Relaxed structures: P-6m2 MoP(10-11) on Fm-3m Li2O(111)

4 cells of MoP(10-11) on 6 of Li2O(111), with [1-210] along [10-1]; the film is strained by −0.1% and −1.0% in the plane and +0.5% along its normal. The learned potential PET-MAD placed the film on the substrate, for up to three pairs of terminations. DFT then relaxed up to 6 Å on each side of the interface, with the rest of the substrate held and the rest of the film rigid, and the same atoms of each slab alone.

The interface (84 Li, 24 Mo, 42 O and 24 P atoms), relaxed in r2SCAN+rVV10:
174
Lattice="3.2277 0 0 0 16.7718 0 0 0 43.2" pbc="T T F"
Li 0.002 1.861 6.563
Li 1.616 4.657 6.563
Li 0.002 7.452 6.563
Li 1.616 10.247 6.563
Li 0.002 13.042 6.563
Li 1.616 15.838 6.563
O 0.003 -0.001 7.191
O 1.616 2.794 7.191
O 0.003 5.589 7.191
O 1.616 8.385 7.191
O 0.003 11.18 7.191
O 1.616 13.975 7.191
Li 1.618 0.932 7.849
Li 0.004 3.727 7.849
Li 1.618 6.522 7.849
Li 0.004 9.318 7.849
Li 1.618 12.113 7.849
Li 0.004 14.908 7.849
Li 1.614 2.793 9.161
Li 0 5.588 9.161
Li 1.614 8.383 9.161
Li 0 11.179 9.161
Li 1.614 13.974 9.161
Li 0 16.769 9.161
O 1.619 0.931 9.818
O 0.005 3.727 9.818
O 1.619 6.522 9.818
O 0.005 9.317 9.818
O 1.619 12.112 9.818
O 0.005 14.908 9.818
Li 0.001 1.862 10.465
Li 1.615 4.657 10.465
Li 0.001 7.452 10.465
Li 1.615 10.248 10.465
Li 0.001 13.043 10.465
Li 1.615 15.838 10.465
Li 1.614 0.932 11.77
Li 0 3.727 11.77
Li 1.614 6.522 11.77
Li 0 9.318 11.77
Li 1.614 12.113 11.77
Li 0 14.908 11.77
O 0 1.863 12.429
O 1.614 4.659 12.429
O 0 7.454 12.429
O 1.614 10.249 12.429
O 0 13.045 12.429
O 1.614 15.84 12.429
Li 0 0 13.088
Li 1.614 2.795 13.088
Li 0 5.591 13.088
Li 1.614 8.386 13.088
Li 0 11.181 13.088
Li 1.614 13.976 13.088
Li 0 1.863 14.406
Li 1.614 4.659 14.406
Li 0 7.454 14.406
Li 1.614 10.249 14.406
Li 0 13.045 14.406
Li 1.614 15.84 14.406
O 0 0 15.064
O 1.614 2.795 15.064
O 0 5.591 15.064
O 1.614 8.386 15.064
O 0 11.181 15.064
O 1.614 13.976 15.064
Li 1.614 0.932 15.723
Li 0 3.727 15.723
Li 1.614 6.522 15.723
Li 0 9.318 15.723
Li 1.614 12.113 15.723
Li 0 14.908 15.723
Li 0 0 17.041
Li 1.614 2.795 17.041
Li 0 5.591 17.041
Li 1.614 8.386 17.041
Li 0 11.181 17.041
Li 1.614 13.976 17.041
O 1.614 0.932 17.7
O 0 3.727 17.7
O 1.614 6.522 17.7
O 0 9.318 17.7
O 1.614 12.113 17.7
O 0 14.908 17.7
Li 0 1.863 18.359
Li 1.614 4.659 18.359
Li 0 7.454 18.359
Li 1.614 10.249 18.359
Li 0 13.045 18.359
Li 1.614 15.84 18.359
Li 1.611 6.48 19.643
Li 0.003 14.867 19.643
Li 1.579 0.928 19.668
Li 3.19 3.777 19.699
Li 0.037 9.316 19.663
Li 1.652 12.168 19.699
O 1.591 4.678 20.315
O 0.037 7.48 20.317
O 1.681 10.199 20.348
O 0.024 13.063 20.317
O 1.579 15.865 20.314
O 3.162 1.815 20.353
Li 1.665 8.306 20.875
Li 3.179 16.689 20.884
Li 1.517 2.777 20.959
Li 0.099 11.162 20.953
Li 3.218 5.727 21.07
Li 1.624 14.12 21.077
Li 1.557 4.647 22.229
Li 0.059 13.025 22.226
Li 3.046 1.863 22.327
Li 1.8 10.243 22.318
O 1.448 2.804 22.862
O 0.168 11.178 22.854
O 0.06 5.562 22.974
O 1.551 13.938 22.983
Li 0.22 7.476 23.099
Li 1.389 15.86 23.148
Li 3.083 3.71 23.574
Li 1.759 12.079 23.57
O 2.88 0.1 23.821
O 1.97 8.472 23.814
Li 1.796 5.98 24.029
Li 3.044 14.325 24.045
Li 1.304 1.399 24.081
Li 0.319 9.769 24.071
Mo 2.22 8.353 25.915
Mo 2.644 16.741 25.915
P 2.472 2.389 26.223
Mo 0.826 4.165 26.183
P 0.638 6.578 26.211
P 2.4 10.773 26.218
Mo 0.82 12.55 26.185
P 1 14.965 26.209
Mo 0.864 1.718 28.069
Mo 2.366 5.957 28.074
Mo 0.779 10.104 28.068
Mo 2.503 14.344 28.073
P 2.388 8.338 28.41
P 2.482 16.724 28.411
P 0.789 4.149 28.472
P 0.853 12.536 28.473
Mo 2.426 3.56 30.19
Mo 0.799 7.757 30.18
Mo 2.444 11.945 30.19
Mo 0.844 16.143 30.18
P 0.822 1.762 30.511
P 2.421 5.969 30.517
P 0.82 10.148 30.51
P 2.449 14.355 30.516
Mo 2.435 1.188 32.273
Mo 0.821 5.38 32.273
Mo 2.435 9.573 32.273
Mo 0.821 13.766 32.273
P 2.435 3.586 32.634
P 0.821 7.779 32.634
P 2.435 11.972 32.634
P 0.821 16.165 32.634
Mo 0.822 2.99 34.367
Mo 2.436 7.183 34.367
Mo 0.822 11.376 34.367
Mo 2.436 15.569 34.367
P 2.436 1.181 34.732
P 0.822 5.374 34.732
P 2.436 9.566 34.732
P 0.822 13.759 34.732
Mo 0.822 0.543 36.366
Mo 2.436 4.736 36.366
Mo 0.822 8.929 36.366
Mo 2.436 13.122 36.366
P 0.821 2.958 36.881
P 2.435 7.151 36.881
P 0.821 11.344 36.881
P 2.435 15.537 36.881

The strained slab of P-6m2 MoP(10-11) alone (24 Mo and 24 P atoms), relaxed in r2SCAN+rVV10:
48
Lattice="3.2277 0 0 0 16.7718 0 0 0 24" pbc="T T F"
P 2.447 2.348 6.622
Mo 0.833 4.125 6.627
P 0.833 6.541 6.623
Mo 2.447 8.317 6.627
P 2.447 10.733 6.622
Mo 0.833 12.51 6.627
P 0.833 14.927 6.622
Mo 2.447 16.703 6.627
Mo 0.833 1.693 8.577
Mo 2.447 5.886 8.577
Mo 0.833 10.079 8.577
Mo 2.447 14.272 8.577
P 0.833 4.103 8.933
P 2.447 8.296 8.934
P 0.833 12.489 8.933
P 2.447 16.682 8.934
Mo 2.447 3.511 10.685
Mo 0.834 7.704 10.685
Mo 2.447 11.897 10.685
Mo 0.834 16.09 10.685
P 0.834 1.719 11.01
P 2.447 5.912 11.01
P 0.834 10.105 11.01
P 2.447 14.298 11.01
Mo 2.447 1.13 12.773
Mo 0.834 5.323 12.773
Mo 2.447 9.515 12.773
Mo 0.834 13.709 12.773
P 2.447 3.528 13.134
P 0.834 7.721 13.134
P 2.447 11.914 13.134
P 0.834 16.107 13.134
Mo 0.835 2.932 14.868
Mo 2.449 7.125 14.868
Mo 0.835 11.318 14.868
Mo 2.449 15.511 14.868
P 2.448 1.123 15.233
P 0.834 5.316 15.233
P 2.448 9.509 15.233
P 0.834 13.702 15.233
Mo 0.835 0.485 16.867
Mo 2.449 4.678 16.867
Mo 0.835 8.871 16.867
Mo 2.449 13.064 16.867
P 0.834 2.9 17.382
P 2.447 7.093 17.382
P 0.834 11.286 17.382
P 2.447 15.479 17.382
